Relaxed structures: amorphous SiO2/HfO2 with an oxide layer of 75% Ce and 25% La

Each slab has the added oxide between SiO2 below and HfO2 above. Learned potentials melted, quenched and relaxed it. DFT then relaxed only its middle, for up to 12 steps.

A slab (Ce6Hf24La2O111Si24), relaxed in r2SCAN:
167
Lattice="10.5 0 0 0 10.5 0 0 0 30" pbc="T T F"
O 2.996 5.014 5.267
O 5.246 6.572 5.608
O 5.366 3.873 5.668
Si 4.455 5.193 5.97
O 0.257 4.085 6.231
O 7.318 8.254 6.202
Si 1.819 4.564 6.335
O 7.016 1.911 6.407
O 10.146 8.079 6.556
Si 5.887 7.631 6.693
O 3.101 0.407 6.788
Si 5.922 2.995 6.928
O 2.465 3.141 6.856
O 4.772 8.794 6.945
O 1.563 6.036 6.998
Si 8.675 8.676 7.04
O 8.685 10.321 7.089
Si 8.118 1.306 7.441
Si 0.922 7.451 7.437
O 2.119 8.527 7.374
Si 3.167 1.871 7.536
Si 3.418 9.474 7.521
O 9.255 2.443 7.552
O 4.248 5.209 7.628
O 4.739 2.2 7.684
Si 10.026 3.853 7.685
O 6.521 4.073 8.019
O 9.201 5.213 8.085
O 6.17 6.789 8.066
Si 5.619 5.339 8.538
O 8.483 7.932 8.466
O 0.644 3.569 8.839
O 7.323 1.287 8.855
O 0.328 7.123 8.931
O 2.486 1.594 8.992
Si 9.276 6.598 8.984
O 3.622 9.763 9.124
Si 2.581 0.299 9.949
O 8.057 3.382 10.146
O 5.5 5.372 10.106
O 9.651 1.252 10.178
Si 8.121 1.766 10.18
O 1.153 10.19 10.332
O 8.632 6.119 10.388
Si 1 3.888 10.52
O 1.961 5.215 10.645
Si 8.47 4.647 11.061
O 3.492 7.339 11.088
Si 10.374 0.202 11.223
O 3.444 0.408 11.294
La 4.947 8.985 11.329
O 7.449 1.057 11.433
O 1.759 2.798 11.437
O 5.252 2.924 11.382
O 9.434 9.371 11.416
O 10.039 4.214 11.452
Si 5.552 4.5 11.486
Si 2.936 6.004 11.72
O 7.122 4.761 12.042
O 7.002 8.354 12.187
O 4.247 5.091 12.294
O 0.118 0.895 12.641
Si 8.472 8.886 12.619
Ce 3.706 2.047 12.69
O 5.518 0.569 12.935
Si 7.074 0.981 13.013
O 2.061 6.208 13.072
O 9.135 7.838 13.648
O 4.403 8.533 13.632
O 7.968 10.176 13.595
O 7.629 2.267 13.8
La 10.104 2.683 13.923
O 3.298 0.276 14.524
O 4.58 2.842 14.488
O 6.693 6.4 14.478
O 8.769 4.552 14.729
Si 2.179 6.507 14.668
Ce 6.354 8.478 14.719
Si 3.466 9.166 14.832
O 2.189 8.138 14.912
Ce 6.599 4.299 15.123
O 3.297 5.56 15.392
O 0.871 5.885 15.433
Ce 9.138 6.538 15.387
O 6.104 0.212 15.541
O 1.523 2.658 15.542
Hf 4.537 1.514 15.994
O 9.677 1.509 15.954
O 7.901 8.595 16.177
O 4.369 8.864 16.191
O 6.509 2.668 16.349
Ce 7.843 0.656 16.613
Hf 2.208 4.313 16.595
Hf 1.088 1.034 16.786
O 7.505 5.941 16.824
O 3.002 0.388 16.992
O 0.083 9.799 17.149
O 3.662 3.004 17.223
O 0.274 4.353 17.6
O 9.737 7.234 17.631
O 5.482 1.03 18.047
Hf 7.554 7.507 18.172
Hf 4.346 9.708 18.208
O 2.507 5.393 18.335
Si 10.155 8.744 18.257
O 6.263 9.029 18.325
O 0.847 1.75 18.571
O 8.431 1.228 18.694
Hf 0.652 6.051 18.808
O 4.99 4.451 19.035
Hf 4.459 2.427 19.141
Hf 9.743 3.286 19.113
O 0.876 8.147 19.121
O 8.797 9.041 19.086
O 7.855 3.665 19.326
O 3.571 8.298 19.285
O 3.339 0.665 19.528
O 7.377 6.431 19.738
O 10.085 5.072 19.998
Ce 7.244 0.215 20.122
O 2.825 3.16 20.224
Hf 3.391 5.123 20.235
Hf 6.55 4.727 20.302
Hf 1.695 1.4 20.466
O 1.849 6.402 20.652
Hf 2.261 8.373 20.68
O 5.51 10.013 20.733
O 0.011 2.574 20.806
O 5.609 2.74 20.785
O 4.959 6.149 20.883
O 1.072 9.999 20.863
O 3.658 1.133 22.419
O 8.909 1.133 22.409
O 3.659 4.611 22.418
O 8.91 4.61 22.41
O 3.672 8.121 22.415
O 8.923 8.121 22.405
O 0.939 1.123 22.615
O 6.187 1.123 22.614
O 0.94 4.616 22.616
O 6.188 4.616 22.614
O 0.95 8.12 22.606
O 6.198 8.12 22.602
Hf 5.071 2.87 22.905
Hf 10.323 2.869 22.899
Hf 5.083 6.369 22.896
Hf 10.335 6.368 22.892
Hf 5.083 9.871 22.898
Hf 10.335 9.87 22.89
Hf 2.413 1.121 24.006
Hf 7.666 1.122 23.997
Hf 2.414 4.616 24.005
Hf 7.666 4.616 23.998
Hf 2.421 8.118 23.999
Hf 7.672 8.119 23.99
O 1.265 2.869 24.428
O 3.709 2.872 24.387
O 6.518 2.871 24.427
O 8.96 2.871 24.378
O 1.276 6.372 24.423
O 3.717 6.369 24.369
O 6.527 6.374 24.419
O 8.967 6.368 24.36
O 1.275 9.866 24.422
O 3.717 9.872 24.37
O 6.529 9.867 24.42
O 8.968 9.873 24.359

A slab (Ce6Hf24La2O111Si24), relaxed in r2SCAN:
167
Lattice="10.5 0 0 0 10.5 0 0 0 30" pbc="T T F"
O 10.183 8.895 5.402
O 0.717 1.18 5.625
O 9.416 6.224 5.673
O 10.373 3.712 5.751
O 7.665 4.291 6.023
O 4.187 0.811 6.12
Si 0.645 10.102 6.097
O 5.076 3.48 6.165
Si 9.2 7.764 6.168
O 7.568 8.087 6.222
O 2.51 2.918 6.302
Si 9.216 4.729 6.327
O 2.205 9.547 6.253
Si 0.905 2.618 6.428
O 4.89 8.663 6.575
Si 3.995 2.358 6.694
O 5.842 6.102 6.732
Si 6.223 4.49 6.771
Si 3.746 9.859 6.793
Si 6.169 7.696 7.031
O 10.27 10.38 7.431
O 9.73 7.758 7.703
O 0.59 2.769 8.048
O 9.373 4.705 7.957
O 4.166 2.169 8.314
O 6.368 3.982 8.299
Si 9.988 9.17 8.444
O 3.679 10.112 8.414
O 6.127 0.39 8.595
O 6.428 7.874 8.654
Si 10.389 3.931 8.97
Si 4.596 0.791 9.076
O 0.977 9.071 9.065
O 8.571 9.499 9.121
O 0.983 5.069 9.427
Si 7.477 0.137 9.525
O 8.349 1.497 9.504
Si 5.984 4.196 9.858
O 6.363 5.706 10.151
Si 6.623 7.273 10.166
O 9.657 3.48 10.331
O 4.436 3.937 10.344
O 4.469 0.8 10.63
Si 1.352 8.832 10.644
Si 8.405 2.533 10.75
O 2.002 7.341 10.667
O 6.935 3.253 10.763
Si 1.291 5.865 10.803
O 8.132 7.445 10.787
O 7 10.294 11.03
O 5.479 7.84 11.181
O 2.183 10.075 11.377
O 10.415 8.751 11.5
O 2.668 2.279 11.644
Si 3.412 3.755 11.601
O 2.262 4.895 11.649
O 10.393 6.162 11.6
Si 3.299 0.769 11.726
Si 9.38 7.436 11.809
O 8.538 1.816 12.183
Si 5.25 7.613 12.779
O 4.231 0.606 13.028
Ce 6.905 0.579 13.004
O 4.247 3.943 12.954
O 5.837 6.134 13.225
O 3.75 7.678 13.339
O 8.957 7.484 13.355
O 6.118 8.799 13.511
O 6.648 3.704 13.796
O 9.224 4.488 13.778
Si 5.343 4.697 13.861
Ce 0.179 9.826 14.019
O 8.387 10.084 14.073
O 1.046 7.887 14.19
O 2.405 9.994 14.622
Si 7.979 4.022 14.674
Ce 10.415 6.008 14.785
Hf 3.945 0.809 15.041
Ce 7.41 8.152 15.224
O 6.022 0.978 15.259
O 2.991 2.394 15.307
Ce 2.985 7.928 15.334
O 4.822 4.805 15.375
O 8.223 2.743 15.683
O 7.729 5.277 15.744
O 2.007 6.114 15.757
O 10.408 0.009 15.852
O 5.634 7.36 15.981
O 9.485 7.717 16.006
O 0.07 4.265 16.136
La 2.315 3.865 16.792
O 4.018 10.255 16.772
Hf 7.338 1.163 16.861
O 7.879 9.772 16.876
Hf 5.835 5.497 17.064
Hf 9.059 3.868 17.417
O 1.749 9.358 17.472
Ce 10.04 9.168 17.555
O 6.864 3.89 17.916
Si 2.842 10.489 17.855
O 4.015 5.207 17.984
O 2.506 1.592 18.13
O 8.937 1.9 18.083
O 9.201 5.64 18.213
O 6.484 6.722 18.504
O 6.362 1.04 18.602
O 0.334 3.64 18.88
O 3.075 7.367 19.33
O 10.371 7.593 19.415
O 3.381 10.271 19.394
O 10.163 10.405 19.408
Hf 9.968 1.996 19.926
O 3.91 3.511 19.947
Hf 10.024 5.422 19.931
Hf 3.352 5.491 19.909
Hf 3.142 1.742 20.182
La 6.542 3.39 20.212
O 7.953 8.943 20.228
Hf 6.611 10.484 20.247
O 8.813 3.694 20.328
Hf 6.712 7.312 20.304
Hf 3.273 8.688 20.644
O 5.354 8.885 20.567
O 1.306 1.515 20.85
O 1.469 5.636 20.781
Hf 10.106 8.907 20.763
O 5.001 1.137 20.943
O 8.219 1.1 20.881
O 5.039 6.019 20.887
O 8.346 6.237 20.924
O 1.471 9.213 21.209
O 3.155 2.329 22.533
O 6.654 2.327 22.533
O 10.161 2.331 22.535
O 3.153 7.579 22.531
O 6.658 7.575 22.529
O 10.165 7.581 22.532
O 6.654 5.049 22.726
O 3.151 5.051 22.73
O 10.155 5.052 22.726
O 3.156 10.302 22.733
O 6.655 10.299 22.727
O 10.157 10.302 22.732
Hf 1.406 0.917 23.019
Hf 4.904 0.915 23.018
Hf 8.404 0.914 23.018
Hf 1.404 6.168 23.015
Hf 4.902 6.164 23.012
Hf 8.403 6.164 23.014
Hf 3.151 3.579 24.118
Hf 6.651 3.577 24.118
Hf 10.154 3.581 24.119
Hf 3.155 8.828 24.118
Hf 6.655 8.825 24.116
Hf 10.158 8.83 24.12
O 1.404 2.287 24.491
O 4.903 2.282 24.491
O 8.4 2.282 24.489
O 1.401 4.729 24.545
O 4.903 4.723 24.539
O 8.403 4.725 24.541
O 1.405 7.535 24.492
O 4.906 7.53 24.485
O 8.405 7.532 24.485
O 1.407 9.977 24.548
O 4.907 9.972 24.543
O 8.403 9.974 24.544

A slab (Ce6Hf24La2O111Si24), relaxed in r2SCAN:
167
Lattice="10.5 0 0 0 10.5 0 0 0 29" pbc="T T F"
O 1.71 0.561 5.018
O 2.025 3.406 5.146
O 2.77 6.049 5.408
O 9.518 6.581 5.398
O 8.828 3.955 5.457
O 4.935 7.755 5.521
O 2.35 8.626 5.526
O 10.242 9.147 5.492
Si 1.447 2 5.739
O 10.325 1.927 5.862
Si 1.227 9.735 5.861
O 7.623 1.511 5.967
Si 3.375 7.465 5.976
Si 2.111 4.739 6.122
O 7.717 8.217 6.073
Si 8.882 2.516 6.234
Si 9.522 5.212 6.241
Si 9.323 7.994 6.18
Si 6.15 8.318 6.492
O 0.576 4.932 6.62
O 5.924 9.937 6.585
Si 6.875 0.625 7.133
O 2.175 1.933 7.196
O 3.033 4.495 7.417
O 1.116 10.161 7.451
O 8.635 5.38 7.608
O 3.365 7.484 7.602
O 9.944 7.774 7.686
O 8.842 2.826 7.832
O 5.944 7.46 7.872
O 8.086 10.448 7.978
O 5.98 1.523 8.125
Si 1.67 0.915 8.349
Si 8.258 4.146 8.583
Si 4.543 7.228 8.691
O 6.67 3.954 8.807
Si 3.003 4.826 8.978
O 0.47 1.487 9.278
O 1.67 5.658 9.32
O 4.332 5.705 9.278
Si 10.148 8.026 9.272
Si 6.265 2.497 9.408
O 2.904 0.82 9.474
Si 7.987 9.892 9.552
O 8.59 8.397 9.65
O 4.19 8.34 9.788
O 0.905 8.874 9.752
O 2.794 3.483 9.86
O 8.893 4.375 10.043
O 4.982 2.362 10.313
O 10.152 6.738 10.32
O 6.532 9.79 10.254
Si 3.417 2.104 10.395
O 9.019 0.203 10.454
O 7.453 2.272 10.503
Si 10.304 1.093 10.7
Si 1.063 6.013 10.766
O 6.288 7.107 10.84
Si 8.523 3.285 11.226
Ce 2.734 9.003 11.236
Si 6.121 8.662 11.424
O 0.877 0.357 11.649
O 9.809 2.376 11.562
O 2.068 6.933 11.622
O 0.582 4.82 11.721
Ce 8.107 6.605 11.77
O 3.15 1.792 11.947
O 4.766 8.98 12.225
O 8.022 4.209 12.423
O 7.457 8.511 12.422
Si 0.957 0.109 13.291
O 1.999 9.393 13.297
Si 2.925 2.296 13.498
O 2.617 3.887 13.555
Hf 0.824 5.052 13.655
O 9.441 6.341 13.658
O 1.547 1.512 13.938
O 6.367 5.789 13.851
O 9.985 10.374 13.885
Ce 4.224 5.862 14.276
O 4.2 1.917 14.428
O 2.174 6.22 14.48
Hf 8.117 4.867 14.558
O 10.065 3.942 14.68
O 7.449 2.969 15.102
La 9.65 8.634 15.5
La 9.606 1.725 15.582
O 4.644 4.355 15.871
Ce 5.645 2.448 15.967
O 4.042 7.153 16.086
O 0.663 0.151 16.169
O 1.268 8.057 16.244
O 8.138 10.426 16.212
O 8.129 5.608 16.317
Si 2.694 7.682 16.8
O 6.399 3.754 17.844
O 3.132 8.927 17.847
O 6.069 1.207 17.979
O 9.832 3.862 18.035
O 2.468 6.537 18.014
O 9.59 9.035 17.955
O 3.021 1.139 18.132
O 9.585 1.238 18.07
O 2.576 3.92 18.079
Ce 4.542 5.136 18.059
Ce 1.045 10.35 18.089
O 6.337 6.386 18.221
O 9.843 6.38 18.244
O 6.197 9.175 18.163
Hf 8.09 5.178 18.298
Hf 7.974 10.313 18.251
Hf 0.925 5.033 18.593
Hf 4.571 10.328 18.619
Hf 2.751 2.516 19.641
Hf 6.305 2.528 19.631
Hf 9.713 2.5 19.653
O 4.546 3.599 19.709
Hf 6.298 7.766 19.691
Hf 9.733 7.785 19.664
O 1.063 8.819 19.743
O 7.998 3.675 19.819
Hf 2.785 7.726 19.775
O 8.018 8.905 19.872
O 7.919 1.112 20.033
O 1.018 1.157 20.039
O 0.964 3.641 20.021
O 4.422 6.378 20.049
O 8.038 6.383 20.099
O 4.465 8.919 20.055
O 4.584 1.113 20.178
O 1.096 6.322 20.18
O 2.757 2.255 21.792
O 6.257 2.262 21.797
O 9.751 2.259 21.786
O 2.766 7.503 21.787
O 6.272 7.51 21.791
O 9.756 7.505 21.782
O 2.762 4.976 21.988
O 6.261 4.982 21.994
O 9.761 4.976 21.984
O 2.764 10.228 21.979
O 6.262 10.232 21.987
O 9.759 10.231 21.976
Hf 1.01 0.843 22.265
Hf 4.512 0.846 22.278
Hf 8.01 0.85 22.271
Hf 1.011 6.089 22.269
Hf 4.512 6.094 22.276
Hf 8.014 6.098 22.273
Hf 2.758 3.505 23.38
Hf 6.259 3.512 23.384
Hf 9.758 3.506 23.376
Hf 2.764 8.757 23.37
Hf 6.267 8.76 23.376
Hf 9.762 8.759 23.366
O 1.003 2.209 23.741
O 8.01 2.217 23.749
O 1.012 7.462 23.735
O 4.517 7.463 23.746
O 8.022 7.466 23.748
O 4.505 2.212 23.754
O 1.009 4.653 23.803
O 4.506 4.655 23.808
O 8.011 4.66 23.805
O 1.013 9.903 23.791
O 4.512 9.903 23.8
O 8.015 9.91 23.798

A slab (Ce6Hf24La2O111Si24), relaxed in r2SCAN:
167
Lattice="10.5 0 0 0 10.5 0 0 0 30" pbc="T T F"
O 8.546 9.016 5.321
O 9.991 1.163 5.518
O 8.214 6.169 5.551
O 1.482 3.083 5.947
O 9.409 3.753 5.964
O 6.736 4.058 6.147
Si 7.879 7.685 6.085
Si 9.007 10.452 6.073
O 2.165 5.665 6.23
O 6.249 7.796 6.24
O 7.59 0.715 6.29
Si 10.462 2.546 6.307
Si 8.198 4.75 6.394
O 3.49 7.952 6.534
O 4.088 3.887 6.567
Si 2.477 4.132 6.715
O 5.176 10.099 6.756
Si 4.969 8.501 6.978
Si 2.273 7.023 7.128
Si 5.566 3.624 7.195
O 0.841 7.789 7.177
Si 6.334 0.602 7.308
O 9.816 9.944 7.398
O 5.664 2.043 7.508
O 8.616 7.689 7.522
O 10.492 2.224 7.89
Si 10.016 8.405 7.899
O 8.33 4.993 8.011
O 2.137 4.033 8.3
O 5.89 4.426 8.594
O 4.992 8.235 8.567
O 6.987 0.029 8.673
O 2.608 6.528 8.653
Si 1.104 2.893 8.919
Si 7.31 4.896 9.275
O 1.904 1.623 9.475
O 10.028 8.304 9.519
O 3.657 10.351 9.782
Si 4.535 9.001 9.954
O 0.464 3.696 10.142
O 6.672 6.148 10.075
Si 2.885 6.554 10.229
Si 7.018 0.077 10.278
Si 3.125 1.232 10.434
O 4.273 2.361 10.364
O 8.204 4.16 10.453
O 4.054 5.517 10.584
O 6.772 1.631 10.654
O 3.486 7.999 10.707
O 5.86 9.505 10.775
O 8.473 10.112 10.762
O 1.582 6.013 11.029
Si 9.382 8.771 10.955
Si 5.535 5.625 11.147
Si 5.578 2.503 11.325
Si 0.969 4.555 11.417
O 5.863 4.083 11.556
O 8.339 7.72 11.666
O 0.108 9.04 11.927
O 2.619 1.145 12.003
Si 8.586 4.237 12.055
O 2.038 3.72 12.298
O 10.123 4.725 12.252
O 5.774 6.769 12.278
O 5.307 1.808 12.716
Si 7.351 6.969 12.691
O 7.885 5.462 12.895
O 8.197 3.034 13.05
Si 2.169 2.343 13.148
La 1.125 9.941 13.606
O 0.873 1.653 13.77
O 7.338 7.586 14.183
O 3.267 2.556 14.335
Hf 4.891 1.102 14.459
O 3.469 10.112 14.476
O 6.594 0.102 14.635
O 5.753 5.028 14.6
Ce 7.391 3.768 14.993
O 9.548 9.873 15.006
Hf 7.608 9.153 15.298
O 5.807 2.587 15.605
O 3.564 7.588 15.722
Ce 5.304 6.398 16.083
O 9.394 2.373 16.403
O 4.134 1.037 16.537
Ce 3.643 9.443 16.542
Ce 3.639 3.121 16.639
O 1.163 4.134 16.55
O 5.984 8.629 16.578
O 6.97 5.114 16.914
Si 0.252 2.922 17.05
Ce 10.017 10.489 16.999
O 3.758 5.077 17.061
O 1.392 9.227 17.109
O 1.255 1.589 17.235
O 8.482 8.965 17.153
La 1.603 5.399 18.605
O 5.578 6.852 18.639
O 0.118 3.195 18.703
O 5.448 3.344 18.724
Ce 6.892 8.698 18.729
O 8.285 0.459 18.801
O 3.046 7.339 18.778
O 5.662 0.097 18.871
O 2.804 3.248 18.93
O 8.131 6.755 18.944
O 2.949 0.071 18.99
O 8.004 3.45 19.026
Hf 6.816 5.149 18.981
Hf 1.748 8.816 19.156
Hf 6.715 1.822 19.294
O 0.339 10.351 19.314
Hf 1.564 1.665 19.417
O 0.32 7.513 19.395
Hf 4.176 3.534 20.447
O 0.047 5.171 20.428
Hf 4.281 6.939 20.384
Hf 9.283 0.2 20.538
Hf 9.42 3.539 20.47
O 5.407 5.197 20.535
Hf 9.333 6.821 20.513
Hf 4.317 10.474 20.5
O 5.366 8.685 20.564
O 0.081 1.837 20.826
O 5.355 1.784 20.783
O 2.913 5.288 20.822
O 8.426 8.805 20.813
O 2.845 1.73 20.993
O 7.992 1.758 20.985
O 8.05 5.187 20.967
O 2.77 8.815 20.962
O 4.001 0.005 22.607
O 9.253 0.007 22.616
O 4 3.509 22.609
O 9.25 3.51 22.616
O 4.002 7.008 22.607
O 9.253 7.006 22.614
O 1.474 0.012 22.807
O 6.726 0.014 22.806
O 1.472 3.512 22.804
O 6.725 3.513 22.807
O 1.475 7.011 22.806
O 6.726 7.013 22.808
Hf 2.588 1.763 23.091
Hf 7.84 1.763 23.099
Hf 2.589 5.262 23.092
Hf 7.84 5.263 23.101
Hf 2.59 8.762 23.092
Hf 7.841 8.763 23.099
Hf 0.005 0.011 24.199
Hf 5.253 0.011 24.192
Hf 0.005 3.511 24.198
Hf 5.253 3.512 24.193
Hf 0.005 7.011 24.198
Hf 5.253 7.012 24.194
O 1.151 1.763 24.62
O 3.958 1.76 24.562
O 6.399 1.762 24.62
O 9.21 1.763 24.571
O 1.153 5.261 24.618
O 3.96 5.263 24.563
O 6.4 5.261 24.621
O 9.21 5.263 24.574
O 1.152 8.763 24.619
O 3.96 8.76 24.565
O 6.399 8.764 24.62
O 9.211 8.759 24.573

A slab (Ce6Hf24La2O111Si24), relaxed in r2SCAN:
167
Lattice="10.5 0 0 0 10.5 0 0 0 30" pbc="T T F"
O 1.194 2.421 5.412
O 9.444 0.815 5.771
O 3.773 2.955 5.837
O 1.853 4.984 5.794
O 1.628 7.661 5.889
O 5.391 8.342 6.046
Si 2.246 3.444 6.129
O 3.962 6.274 6.116
O 7.312 9.922 6.07
O 5.031 0.62 6.186
Si 0.433 1.247 6.233
O 1.341 10.381 6.19
O 9.752 8.802 6.36
Si 2.404 6.354 6.484
O 6.418 5.698 6.617
Si 0.856 8.887 6.628
Si 8.786 10.09 6.623
Si 4.861 2.137 6.744
Si 5.823 9.786 6.659
O 6.269 3.005 6.756
Si 5.295 6.881 6.759
Si 6.443 4.4 7.609
O 0.125 1.775 7.737
O 2.088 3.343 7.728
O 2.34 6.485 8.114
O 1.108 8.76 8.225
O 8.699 10.322 8.238
O 4.353 1.982 8.295
O 5.719 9.681 8.288
O 5.27 7.155 8.361
O 5.158 4.375 8.604
O 7.704 4.504 8.64
Si 0.986 2.712 8.717
Si 1.553 7.498 9.127
Si 5.941 8.342 9.217
O 0.121 3.906 9.364
Si 4.838 2.993 9.463
O 7.559 8.278 9.508
O 1.623 1.637 9.735
Si 8.226 9.834 9.707
O 0.426 6.496 9.773
O 7.138 0.4 10.145
Si 7.295 4.263 10.229
O 6.28 2.963 10.299
O 2.344 8.265 10.274
Si 0.552 5.028 10.574
O 3.884 2.45 10.655
O 5.32 8.65 10.671
O 3.667 10.359 10.701
Si 2.779 1.193 10.757
O 6.43 5.589 10.917
O 4.012 6.692 11.016
O 9.206 9.585 10.994
O 8.59 4.326 11.092
Si 3.72 8.367 11.116
O 2.033 4.613 11.168
Ce 5.751 0.704 11.729
Ce 8.556 6.697 11.757
Si 5.104 5.87 11.855
O 10.433 5.57 12.006
O 2.184 1.186 12.234
O 4.404 4.47 12.268
Si 2.819 4.68 12.629
Si 8.849 9.832 12.637
O 3.53 8.573 12.717
O 10.446 2.561 12.761
O 7.635 0.337 12.939
O 8.38 8.331 13.113
O 5.136 1.504 13.32
Si 1.354 2.053 13.273
O 5.316 6.731 13.253
O 10.249 10.165 13.346
O 8.028 5.717 13.4
O 2.778 6.078 13.518
O 2.254 3.462 13.569
Si 3.829 7.36 13.793
Ce 9.796 4.24 13.991
O 1.317 1.209 14.677
Si 0.234 10.429 14.896
O 8.41 3.215 15.123
La 6.53 1.639 15.271
O 3.897 7.973 15.251
O 0.981 9.18 15.532
O 9.615 5.857 15.594
Ce 7.678 6.779 15.557
O 5.065 3.372 15.653
O 9.447 0.409 15.762
O 0.507 3.608 15.825
O 4.168 0.706 16.104
Ce 2.955 2.73 16.241
O 6.558 9.93 16.234
O 8.861 8.216 16.601
Hf 4.577 9.387 16.657
O 6.101 7.368 16.85
O 7.283 4.936 16.907
O 3.319 4.564 17.015
La 0.548 7.638 17.145
Ce 9.385 3.768 17.18
Hf 5.362 4.485 17.334
Hf 8.323 10.133 17.26
O 7.62 1.546 17.704
O 2.669 9.453 18.068
O 2.782 1.991 18.298
O 10.261 5.592 18.27
O 0.148 2.065 18.406
O 5.279 2.821 18.413
O 10.294 9.754 18.391
O 5.141 9.165 18.589
O 5.022 5.924 18.737
Hf 1.559 0.474 18.806
Hf 6.435 7.49 18.906
O 7.817 9.075 19.016
O 8.448 3.571 19.499
Hf 6.886 2.176 19.609
O 7.796 6.367 19.715
Hf 3.963 2.401 20.119
Hf 9.578 5.779 20.133
O 2.783 7.481 20.136
Hf 3.872 9.161 20.117
Hf 9.907 2.368 20.218
Hf 9.37 9.516 20.211
O 2.944 0.477 20.321
O 8.389 0.918 20.277
O 2.976 4.102 20.287
Hf 3.855 5.837 20.328
O 5.564 0.918 20.543
O 10.304 7.651 20.509
O 0.388 0.495 20.627
O 5.663 3.727 20.692
O 0.213 4.128 20.749
O 5.385 7.644 20.678
O 4.324 2.335 22.315
O 9.574 2.337 22.313
O 4.322 5.838 22.314
O 9.572 5.838 22.312
O 4.322 9.336 22.312
O 9.573 9.339 22.311
O 1.602 2.329 22.509
O 6.851 2.331 22.51
O 1.601 5.828 22.509
O 6.852 5.829 22.511
O 1.601 9.329 22.509
O 6.851 9.329 22.508
Hf 0.488 0.579 22.798
Hf 5.738 0.579 22.797
Hf 0.489 4.079 22.797
Hf 5.739 4.081 22.798
Hf 0.489 7.58 22.795
Hf 5.739 7.58 22.797
Hf 3.074 2.329 23.899
Hf 8.325 2.33 23.899
Hf 3.074 5.829 23.898
Hf 8.325 5.83 23.897
Hf 3.074 9.328 23.897
Hf 8.324 9.329 23.898
O 1.929 0.578 24.323
O 4.37 0.581 24.269
O 7.179 0.579 24.322
O 9.62 0.584 24.271
O 1.928 4.078 24.324
O 4.369 4.083 24.27
O 7.179 4.079 24.326
O 9.62 4.085 24.267
O 1.929 7.578 24.321
O 4.369 7.584 24.27
O 7.18 7.579 24.323
O 9.62 7.584 24.268
